Relaxed structures from a DFT study of the reaction BH2* → BH* + H* (decomposition of an adsorbed fragment; the group's H moves to a surface Si atom that is three or more bonds from its site, and its B atom bonds to a surface Si atom that is two bonds from its site) at the two atoms of one dimer (Si-BH2 and Si-H) on otherwise clean Si(001)-2×1, with one P atom in the nearest like top site that isn't bonded to the site

They can include metastable forms and reference structures, such as a clean host or a free molecule. Learned potentials proposed many of the starting structures, and made any amorphous part.

A slab (BH35PSi111, net moment 1 μB), relaxed in r2SCAN+rVV10 with the first 64 atoms held:
148
Lattice="15.3748 0 0 0 15.3748 0 0 0 22.5" pbc="T T F"
H 1.922 0.789 6
H 5.766 0.789 6
H 9.609 0.789 6
H 13.453 0.789 6
H 1.922 3.055 6
H 5.766 3.055 6
H 9.609 3.055 6
H 13.453 3.055 6
H 1.922 4.633 6
H 5.766 4.633 6
H 9.609 4.633 6
H 13.453 4.633 6
H 1.922 6.899 6
H 5.766 6.899 6
H 9.609 6.899 6
H 13.453 6.899 6
H 1.922 8.476 6
H 5.766 8.476 6
H 9.609 8.476 6
H 13.453 8.476 6
H 1.922 10.742 6
H 5.766 10.742 6
H 9.609 10.742 6
H 13.453 10.742 6
H 1.922 12.32 6
H 5.766 12.32 6
H 9.609 12.32 6
H 13.453 12.32 6
H 1.922 14.586 6
H 5.766 14.586 6
H 9.609 14.586 6
H 13.453 14.586 6
Si 1.922 1.922 6.968
Si 5.766 1.922 6.968
Si 9.609 1.922 6.968
Si 13.453 1.922 6.968
Si 1.922 5.766 6.968
Si 5.766 5.766 6.968
Si 9.609 5.766 6.968
Si 13.453 5.766 6.968
Si 1.922 9.609 6.968
Si 5.766 9.609 6.968
Si 9.609 9.609 6.968
Si 13.453 9.609 6.968
Si 1.922 13.453 6.968
Si 5.766 13.453 6.968
Si 9.609 13.453 6.968
Si 13.453 13.453 6.968
Si 0 1.922 8.327
Si 3.844 1.922 8.327
Si 7.687 1.922 8.327
Si 11.531 1.922 8.327
Si 0 5.766 8.327
Si 3.844 5.766 8.327
Si 7.687 5.766 8.327
Si 11.531 5.766 8.327
Si 0 9.609 8.327
Si 3.844 9.609 8.327
Si 7.687 9.609 8.327
Si 11.531 9.609 8.327
Si 0 13.453 8.327
Si 3.844 13.453 8.327
Si 7.687 13.453 8.327
Si 11.531 13.453 8.327
Si 15.315 0.001 9.681
Si 3.898 3.847 9.689
Si 7.659 3.847 9.686
Si 15.353 3.843 9.691
Si 11.563 3.851 9.692
Si 3.865 7.675 9.669
Si 7.644 7.687 9.679
Si 11.568 7.681 9.668
Si 15.334 7.683 9.671
Si 3.884 11.54 9.668
Si 7.67 11.533 9.679
Si 11.585 11.539 9.675
Si 15.362 11.535 9.683
Si 3.881 15.373 9.702
Si 7.638 15.371 9.699
Si 11.527 15.366 9.707
Si 1.897 0.002 10.938
Si 1.908 7.682 10.936
Si 9.616 7.682 10.926
Si 9.637 11.549 10.941
Si 1.942 3.847 10.958
Si 9.606 3.875 10.971
Si 1.946 11.528 10.956
Si 9.569 15.347 11.01
Si 13.426 0.004 11.139
Si 5.786 3.849 11.149
Si 13.46 3.838 11.133
Si 5.741 7.652 11.11
Si 13.451 7.676 11.111
Si 13.477 11.545 11.119
Si 5.768 11.556 11.098
Si 5.767 15.371 11.181
Si 9.708 9.611 12.204
Si 1.923 1.916 12.276
Si 9.578 1.939 12.268
Si 1.955 5.775 12.274
Si 9.576 5.807 12.295
Si 1.977 9.595 12.263
Si 1.919 13.46 12.27
Si 5.701 9.609 12.421
Si 9.547 13.407 12.355
Si 13.43 5.76 12.53
Si 13.493 9.608 12.486
Si 13.469 13.457 12.545
Si 5.782 1.941 12.576
Si 13.453 1.926 12.554
Si 5.773 5.761 12.579
Si 5.778 13.427 12.585
Si 7.781 9.573 13.468
Si 11.491 9.592 13.726
Si 0.106 1.805 13.812
Si 3.743 2.023 13.811
Si 7.832 1.967 13.81
Si 11.401 1.967 13.779
Si 3.732 5.706 13.803
Si 0.089 5.805 13.765
Si 11.394 5.785 13.773
Si 0.12 9.577 13.75
Si 3.755 9.665 13.79
Si 3.735 13.347 13.802
Si 11.444 13.403 13.799
Si 0.112 13.573 13.816
Si 7.81 5.803 13.853
Si 7.769 13.38 13.929
Si 1.023 3.817 14.54
Si 1.048 11.565 14.529
Si 2.857 15.373 14.548
Si 10.483 15.365 14.58
Si 10.605 3.875 14.896
Si 0.822 7.692 14.948
Si 10.79 11.463 14.911
Si 3.222 7.691 14.971
Si 10.838 7.724 14.972
Si 8.453 7.84 15.038
Si 8.274 0.02 15.143
P 8.307 3.876 15.074
Si 8.43 11.315 15.051
Si 3.234 3.859 15.229
Si 3.26 11.51 15.229
Si 0.63 0.003 15.276
B 7.607 9.572 15.595
H 6.422 9.578 15.782
H 3.712 7.698 16.379
H 11.398 7.74 16.354

A slab (BH35PSi111, net moment 1 μB), relaxed in r2SCAN+rVV10 with the first 64 atoms held:
148
Lattice="15.3748 0 0 0 15.3748 0 0 0 22.5" pbc="T T F"
H 1.922 0.789 6
H 5.766 0.789 6
H 9.609 0.789 6
H 13.453 0.789 6
H 1.922 3.055 6
H 5.766 3.055 6
H 9.609 3.055 6
H 13.453 3.055 6
H 1.922 4.633 6
H 5.766 4.633 6
H 9.609 4.633 6
H 13.453 4.633 6
H 1.922 6.899 6
H 5.766 6.899 6
H 9.609 6.899 6
H 13.453 6.899 6
H 1.922 8.476 6
H 5.766 8.476 6
H 9.609 8.476 6
H 13.453 8.476 6
H 1.922 10.742 6
H 5.766 10.742 6
H 9.609 10.742 6
H 13.453 10.742 6
H 1.922 12.32 6
H 5.766 12.32 6
H 9.609 12.32 6
H 13.453 12.32 6
H 1.922 14.586 6
H 5.766 14.586 6
H 9.609 14.586 6
H 13.453 14.586 6
Si 1.922 1.922 6.968
Si 5.766 1.922 6.968
Si 9.609 1.922 6.968
Si 13.453 1.922 6.968
Si 1.922 5.766 6.968
Si 5.766 5.766 6.968
Si 9.609 5.766 6.968
Si 13.453 5.766 6.968
Si 1.922 9.609 6.968
Si 5.766 9.609 6.968
Si 9.609 9.609 6.968
Si 13.453 9.609 6.968
Si 1.922 13.453 6.968
Si 5.766 13.453 6.968
Si 9.609 13.453 6.968
Si 13.453 13.453 6.968
Si 0 1.922 8.327
Si 3.844 1.922 8.327
Si 7.687 1.922 8.327
Si 11.531 1.922 8.327
Si 0 5.766 8.327
Si 3.844 5.766 8.327
Si 7.687 5.766 8.327
Si 11.531 5.766 8.327
Si 0 9.609 8.327
Si 3.844 9.609 8.327
Si 7.687 9.609 8.327
Si 11.531 9.609 8.327
Si 0 13.453 8.327
Si 3.844 13.453 8.327
Si 7.687 13.453 8.327
Si 11.531 13.453 8.327
Si 3.861 0.001 9.691
Si 7.633 0.002 9.695
Si 11.53 0.003 9.699
Si 15.307 -0.001 9.681
Si 3.903 3.845 9.674
Si 7.667 3.847 9.671
Si 11.614 3.835 9.659
Si 15.366 3.845 9.683
Si 3.867 7.685 9.685
Si 7.645 7.686 9.682
Si 11.581 7.697 9.664
Si 15.324 7.687 9.681
Si 3.894 11.532 9.683
Si 7.667 11.532 9.696
Si 11.554 11.526 9.71
Si 15.336 11.531 9.691
Si 1.958 3.843 10.943
Si 9.654 3.835 10.885
Si 1.901 7.687 10.945
Si 9.624 7.732 10.906
Si 1.936 11.531 10.939
Si 1.886 15.371 10.941
Si 9.598 11.521 11.011
Si 9.57 15.369 10.993
Si 5.789 3.843 11.126
Si 13.486 3.845 11.131
Si 5.752 7.689 11.135
Si 13.442 7.702 11.137
Si 5.78 11.54 11.139
Si 13.419 15.361 11.139
Si 13.455 11.529 11.156
Si 5.742 15.366 11.153
Si 9.775 5.777 12.117
Si 1.916 1.919 12.266
Si 9.587 1.965 12.259
Si 1.951 5.764 12.27
Si 1.9 9.611 12.269
Si 9.59 9.577 12.318
Si 1.902 13.45 12.271
Si 9.57 13.455 12.344
Si 5.737 1.935 12.545
Si 13.465 1.921 12.525
Si 5.764 5.761 12.539
Si 13.487 5.769 12.53
Si 5.727 9.61 12.535
Si 13.414 9.606 12.568
Si 5.756 13.447 12.571
Si 13.42 13.453 12.568
Si 7.961 5.755 13.51
Si 11.421 1.94 13.746
Si 0.103 1.811 13.804
Si 7.781 1.847 13.762
Si 3.72 2.024 13.808
Si 3.754 5.655 13.832
Si 11.449 5.802 13.754
Si 0.129 5.874 13.798
Si 0.082 9.505 13.799
Si 7.73 9.541 13.791
Si 3.713 9.726 13.798
Si 11.379 9.676 13.825
Si 3.718 13.336 13.801
Si 7.764 13.501 13.847
Si 0.084 13.557 13.803
Si 11.405 13.315 13.855
Si 0.992 3.84 14.535
Si 2.855 7.691 14.537
Si 0.968 11.53 14.542
Si 2.839 15.364 14.535
Si 10.514 15.336 14.556
Si 8.546 11.499 14.834
P 8.379 3.946 14.872
Si 10.725 3.866 14.897
Si 8.393 7.594 15.044
Si 10.814 7.71 14.988
Si 8.292 0.041 15.207
Si 3.213 3.833 15.277
Si 0.631 7.691 15.254
Si 3.193 11.531 15.269
Si 10.878 11.487 15.283
Si 0.615 15.37 15.264
B 8.379 5.721 15.728
H 9.408 5.696 16.342
H 11.035 3.864 16.354
H 11.317 7.617 16.391

A slab (BH35PSi111, net moment 1 μB), relaxed in r2SCAN+rVV10 with the first 64 atoms held:
148
Lattice="15.3748 0 0 0 15.3748 0 0 0 22.5" pbc="T T F"
H 1.922 0.789 6
H 5.766 0.789 6
H 9.609 0.789 6
H 13.453 0.789 6
H 1.922 3.055 6
H 5.766 3.055 6
H 9.609 3.055 6
H 13.453 3.055 6
H 1.922 4.633 6
H 5.766 4.633 6
H 9.609 4.633 6
H 13.453 4.633 6
H 1.922 6.899 6
H 5.766 6.899 6
H 9.609 6.899 6
H 13.453 6.899 6
H 1.922 8.476 6
H 5.766 8.476 6
H 9.609 8.476 6
H 13.453 8.476 6
H 1.922 10.742 6
H 5.766 10.742 6
H 9.609 10.742 6
H 13.453 10.742 6
H 1.922 12.32 6
H 5.766 12.32 6
H 9.609 12.32 6
H 13.453 12.32 6
H 1.922 14.586 6
H 5.766 14.586 6
H 9.609 14.586 6
H 13.453 14.586 6
Si 1.922 1.922 6.968
Si 5.766 1.922 6.968
Si 9.609 1.922 6.968
Si 13.453 1.922 6.968
Si 1.922 5.766 6.968
Si 5.766 5.766 6.968
Si 9.609 5.766 6.968
Si 13.453 5.766 6.968
Si 1.922 9.609 6.968
Si 5.766 9.609 6.968
Si 9.609 9.609 6.968
Si 13.453 9.609 6.968
Si 1.922 13.453 6.968
Si 5.766 13.453 6.968
Si 9.609 13.453 6.968
Si 13.453 13.453 6.968
Si 0 1.922 8.327
Si 3.844 1.922 8.327
Si 7.687 1.922 8.327
Si 11.531 1.922 8.327
Si 0 5.766 8.327
Si 3.844 5.766 8.327
Si 7.687 5.766 8.327
Si 11.531 5.766 8.327
Si 0 9.609 8.327
Si 3.844 9.609 8.327
Si 7.687 9.609 8.327
Si 11.531 9.609 8.327
Si 0 13.453 8.327
Si 3.844 13.453 8.327
Si 7.687 13.453 8.327
Si 11.531 13.453 8.327
Si 3.866 0.004 9.698
Si 7.631 0.005 9.697
Si 11.537 0.006 9.701
Si 15.321 0 9.687
Si 3.87 3.833 9.66
Si 7.659 3.844 9.668
Si 11.604 3.84 9.665
Si 15.367 3.841 9.676
Si 3.853 7.692 9.675
Si 7.635 7.687 9.674
Si 11.579 7.697 9.668
Si 15.336 7.691 9.679
Si 3.9 11.527 9.696
Si 7.668 11.529 9.702
Si 11.562 11.524 9.711
Si 15.35 11.531 9.69
Si 9.639 3.85 10.899
Si 9.61 7.741 10.902
Si 9.573 0.02 10.989
Si 1.942 3.837 10.954
Si 1.906 7.69 10.957
Si 1.94 11.531 10.955
Si 9.606 11.522 11.013
Si 1.898 15.37 10.958
Si 5.754 3.8 11.08
Si 13.49 3.837 11.118
Si 5.738 7.701 11.11
Si 13.453 7.704 11.127
Si 13.426 15.368 11.143
Si 5.752 -0.001 11.167
Si 5.796 11.523 11.164
Si 13.467 11.53 11.151
Si 9.75 5.802 12.139
Si 1.919 1.918 12.277
Si 9.587 1.983 12.283
Si 1.947 5.762 12.268
Si 1.915 9.611 12.278
Si 9.594 9.578 12.339
Si 1.912 13.449 12.282
Si 9.584 13.47 12.325
Si 5.682 5.729 12.42
Si 13.476 1.929 12.535
Si 13.535 5.762 12.496
Si 5.747 1.944 12.572
Si 5.753 9.581 12.574
Si 13.454 9.609 12.561
Si 5.754 13.449 12.575
Si 13.45 13.454 12.563
Si 7.817 5.708 13.398
Si 11.499 5.796 13.689
Si 0.111 1.812 13.812
Si 7.801 1.916 13.821
Si 3.721 2.021 13.813
Si 11.427 1.964 13.761
Si 3.749 5.65 13.811
Si 0.144 5.866 13.797
Si 0.108 9.502 13.807
Si 3.724 9.716 13.806
Si 11.416 9.654 13.813
Si 3.722 13.343 13.81
Si 11.421 13.362 13.829
Si 0.102 13.55 13.812
Si 7.769 13.559 13.844
Si 7.758 9.44 13.885
Si 0.999 3.835 14.525
Si 2.869 7.684 14.521
Si 0.975 11.526 14.544
Si 2.853 15.367 14.541
Si 8.651 11.504 14.614
Si 10.522 15.368 14.595
Si 10.769 3.925 14.894
P 8.444 4.03 14.881
Si 8.542 7.432 15.02
Si 10.916 7.662 14.959
Si 10.884 11.505 15.202
Si 8.298 0.066 15.251
Si 3.218 3.837 15.269
Si 0.648 7.681 15.255
Si 3.202 11.528 15.268
Si 0.628 15.368 15.264
B 7.668 5.725 15.529
H 6.503 5.665 15.789
H 11.104 3.955 16.345
H 11.428 7.572 16.358

A slab (BH35PSi111, net moment 1 μB), relaxed in r2SCAN+rVV10 with the first 64 atoms held:
148
Lattice="15.3748 0 0 0 15.3748 0 0 0 22.5" pbc="T T F"
H 1.922 0.789 6
H 5.766 0.789 6
H 9.609 0.789 6
H 13.453 0.789 6
H 1.922 3.055 6
H 5.766 3.055 6
H 9.609 3.055 6
H 13.453 3.055 6
H 1.922 4.633 6
H 5.766 4.633 6
H 9.609 4.633 6
H 13.453 4.633 6
H 1.922 6.899 6
H 5.766 6.899 6
H 9.609 6.899 6
H 13.453 6.899 6
H 1.922 8.476 6
H 5.766 8.476 6
H 9.609 8.476 6
H 13.453 8.476 6
H 1.922 10.742 6
H 5.766 10.742 6
H 9.609 10.742 6
H 13.453 10.742 6
H 1.922 12.32 6
H 5.766 12.32 6
H 9.609 12.32 6
H 13.453 12.32 6
H 1.922 14.586 6
H 5.766 14.586 6
H 9.609 14.586 6
H 13.453 14.586 6
Si 1.922 1.922 6.968
Si 5.766 1.922 6.968
Si 9.609 1.922 6.968
Si 13.453 1.922 6.968
Si 1.922 5.766 6.968
Si 5.766 5.766 6.968
Si 9.609 5.766 6.968
Si 13.453 5.766 6.968
Si 1.922 9.609 6.968
Si 5.766 9.609 6.968
Si 9.609 9.609 6.968
Si 13.453 9.609 6.968
Si 1.922 13.453 6.968
Si 5.766 13.453 6.968
Si 9.609 13.453 6.968
Si 13.453 13.453 6.968
Si 0 1.922 8.327
Si 3.844 1.922 8.327
Si 7.687 1.922 8.327
Si 11.531 1.922 8.327
Si 0 5.766 8.327
Si 3.844 5.766 8.327
Si 7.687 5.766 8.327
Si 11.531 5.766 8.327
Si 0 9.609 8.327
Si 3.844 9.609 8.327
Si 7.687 9.609 8.327
Si 11.531 9.609 8.327
Si 0 13.453 8.327
Si 3.844 13.453 8.327
Si 7.687 13.453 8.327
Si 11.531 13.453 8.327
Si 3.88 -0.001 9.703
Si 15.313 0.001 9.682
Si 3.904 3.846 9.685
Si 7.662 3.847 9.686
Si 15.351 3.844 9.69
Si 11.568 3.853 9.695
Si 3.86 7.676 9.674
Si 7.645 7.687 9.683
Si 11.571 7.681 9.67
Si 15.327 7.683 9.674
Si 3.89 11.54 9.663
Si 7.668 11.532 9.676
Si 11.591 11.537 9.676
Si 15.358 11.534 9.682
Si 7.637 15.371 9.702
Si 11.527 15.367 9.705
Si 1.895 0.003 10.939
Si 1.948 3.844 10.942
Si 1.901 7.685 10.94
Si 9.618 7.683 10.928
Si 1.95 11.536 10.939
Si 9.636 11.545 10.93
Si 9.609 3.876 10.97
Si 9.57 15.345 11.011
Si 13.422 0.003 11.138
Si 5.788 3.848 11.149
Si 13.464 3.847 11.143
Si 5.738 7.655 11.114
Si 13.447 7.678 11.123
Si 13.481 11.537 11.13
Si 5.768 11.558 11.098
Si 5.764 15.371 11.184
Si 9.713 9.613 12.2
Si 1.92 1.922 12.27
Si 9.575 1.939 12.268
Si 1.92 5.766 12.27
Si 9.578 5.808 12.298
Si 1.942 9.611 12.26
Si 9.547 13.402 12.343
Si 1.916 13.457 12.267
Si 5.709 9.611 12.425
Si 13.506 9.603 12.511
Si 13.455 13.456 12.545
Si 5.778 1.943 12.579
Si 13.45 1.926 12.551
Si 5.777 5.763 12.579
Si 13.449 5.765 12.551
Si 5.775 13.425 12.587
Si 7.792 9.58 13.474
Si 11.484 9.603 13.727
Si 0.103 1.815 13.806
Si 3.734 2.031 13.81
Si 7.83 1.968 13.812
Si 11.4 1.965 13.781
Si 3.736 5.651 13.806
Si 11.398 5.791 13.777
Si 0.104 5.878 13.805
Si 0.132 9.5 13.79
Si 3.758 9.717 13.794
Si 3.729 13.34 13.802
Si 11.425 13.387 13.795
Si 0.104 13.563 13.806
Si 7.811 5.8 13.859
Si 7.772 13.375 13.923
Si 0.981 3.847 14.54
Si 2.868 7.687 14.528
Si 0.998 11.533 14.53
Si 2.853 15.372 14.54
Si 10.476 15.361 14.573
Si 10.605 3.878 14.895
Si 10.836 7.732 14.97
Si 8.45 7.842 15.043
Si 10.819 11.456 14.99
Si 8.272 0.017 15.14
P 8.305 3.875 15.079
Si 8.434 11.316 15.055
Si 0.626 0.001 15.266
Si 3.202 3.842 15.267
Si 0.643 7.694 15.26
Si 3.22 11.526 15.259
B 7.606 9.574 15.606
H 6.419 9.578 15.782
H 11.392 7.749 16.354
H 11.385 11.444 16.37

A slab (BH35PSi111, net moment 1 μB), relaxed in r2SCAN+rVV10 with the first 64 atoms held:
148
Lattice="15.3748 0 0 0 15.3748 0 0 0 22.5" pbc="T T F"
H 1.922 0.789 6
H 5.766 0.789 6
H 9.609 0.789 6
H 13.453 0.789 6
H 1.922 3.055 6
H 5.766 3.055 6
H 9.609 3.055 6
H 13.453 3.055 6
H 1.922 4.633 6
H 5.766 4.633 6
H 9.609 4.633 6
H 13.453 4.633 6
H 1.922 6.899 6
H 5.766 6.899 6
H 9.609 6.899 6
H 13.453 6.899 6
H 1.922 8.476 6
H 5.766 8.476 6
H 9.609 8.476 6
H 13.453 8.476 6
H 1.922 10.742 6
H 5.766 10.742 6
H 9.609 10.742 6
H 13.453 10.742 6
H 1.922 12.32 6
H 5.766 12.32 6
H 9.609 12.32 6
H 13.453 12.32 6
H 1.922 14.586 6
H 5.766 14.586 6
H 9.609 14.586 6
H 13.453 14.586 6
Si 1.922 1.922 6.968
Si 5.766 1.922 6.968
Si 9.609 1.922 6.968
Si 13.453 1.922 6.968
Si 1.922 5.766 6.968
Si 5.766 5.766 6.968
Si 9.609 5.766 6.968
Si 13.453 5.766 6.968
Si 1.922 9.609 6.968
Si 5.766 9.609 6.968
Si 9.609 9.609 6.968
Si 13.453 9.609 6.968
Si 1.922 13.453 6.968
Si 5.766 13.453 6.968
Si 9.609 13.453 6.968
Si 13.453 13.453 6.968
Si 0 1.922 8.327
Si 3.844 1.922 8.327
Si 7.687 1.922 8.327
Si 11.531 1.922 8.327
Si 0 5.766 8.327
Si 3.844 5.766 8.327
Si 7.687 5.766 8.327
Si 11.531 5.766 8.327
Si 0 9.609 8.327
Si 3.844 9.609 8.327
Si 7.687 9.609 8.327
Si 11.531 9.609 8.327
Si 0 13.453 8.327
Si 3.844 13.453 8.327
Si 7.687 13.453 8.327
Si 11.531 13.453 8.327
Si 3.867 0.002 9.693
Si 15.31 0.002 9.679
Si 3.891 3.843 9.676
Si 7.657 3.846 9.681
Si 15.347 3.843 9.687
Si 11.568 3.851 9.689
Si 3.874 7.686 9.688
Si 7.646 7.689 9.688
Si 11.577 7.679 9.667
Si 15.326 7.687 9.681
Si 3.904 11.531 9.677
Si 7.67 11.53 9.681
Si 11.598 11.539 9.673
Si 15.358 11.53 9.689
Si 7.631 15.372 9.696
Si 11.527 15.368 9.7
Si 1.889 0.002 10.939
Si 1.941 3.843 10.942
Si 1.904 7.689 10.942
Si 9.627 7.68 10.919
Si 1.955 11.53 10.942
Si 9.646 11.548 10.922
Si 9.608 3.872 10.957
Si 9.568 15.348 10.996
Si 13.42 0.003 11.133
Si 5.771 3.839 11.127
Si 13.461 3.844 11.138
Si 5.756 7.683 11.147
Si 13.441 7.684 11.135
Si 5.785 11.531 11.131
Si 13.476 11.529 11.142
Si 5.746 0.008 11.161
Si 9.741 9.612 12.177
Si 1.912 1.921 12.27
Si 9.566 1.938 12.256
Si 1.911 5.766 12.266
Si 9.577 5.799 12.283
Si 1.948 9.61 12.274
Si 9.546 13.41 12.327
Si 1.909 13.455 12.265
Si 13.445 1.924 12.548
Si 5.743 5.747 12.543
Si 13.444 5.76 12.545
Si 5.775 9.611 12.543
Si 13.469 9.603 12.548
Si 5.743 13.445 12.549
Si 13.452 13.46 12.539
Si 5.765 1.944 12.568
Si 7.92 9.586 13.571
Si 0.095 1.812 13.807
Si 3.727 2.037 13.808
Si 7.818 1.96 13.794
Si 11.39 1.961 13.773
Si 3.722 5.653 13.8
Si 7.767 5.749 13.79
Si 11.395 5.777 13.77
Si 0.096 5.874 13.802
Si 0.122 9.498 13.797
Si 11.44 9.605 13.786
Si 3.759 9.722 13.826
Si 3.719 13.348 13.798
Si 11.424 13.403 13.789
Si 0.098 13.561 13.804
Si 7.729 13.441 13.853
Si 2.846 0.005 14.537
Si 0.976 3.843 14.538
Si 2.861 7.691 14.541
Si 0.989 11.532 14.535
Si 10.445 15.365 14.551
Si 10.583 3.87 14.88
Si 8.384 7.718 15.047
Si 10.789 7.677 14.989
Si 10.765 11.517 15.008
P 8.28 3.867 15.057
Si 8.358 11.451 15.059
Si 8.24 0.026 15.151
Si 3.196 3.846 15.266
Si 0.634 7.687 15.261
Si 3.21 11.542 15.269
Si 0.62 15.373 15.266
B 8.132 9.584 15.708
H 9.278 9.583 16.082
H 11.33 7.697 16.38
H 11.316 11.5 16.395
